Relaxed crystal structures

KMg2Al3Si2O10F2 (C2), relaxed in r2SCAN:
{"group": "C2", "cell": {"a": 5.271, "b": 9.194, "c": 10.106, "beta": 98.99}, "sites": [["K", "2a", 0, -0.0014, 0], ["Al", "2b", 0, 0.5005, 0.5], ["Mg", "2b", 0, 0.1672, 0.5], ["Mg", "2b", 0, 0.8238, 0.5], ["Si", "4c", 0.0728, 0.3368, 0.2243], ["Al", "4c", 0.0756, 0.6631, 0.2257], ["O", "4c", 0.978, 0.493, 0.1647], ["O", "4c", 0.3443, 0.2949, 0.1809], ["O", "4c", 0.3631, 0.7131, 0.1764], ["O", "4c", 0.1153, 0.3455, 0.3937], ["O", "4c", 0.1291, 0.6502, 0.4033], ["F", "4c", 0.1585, -0.0073, 0.4073]]}
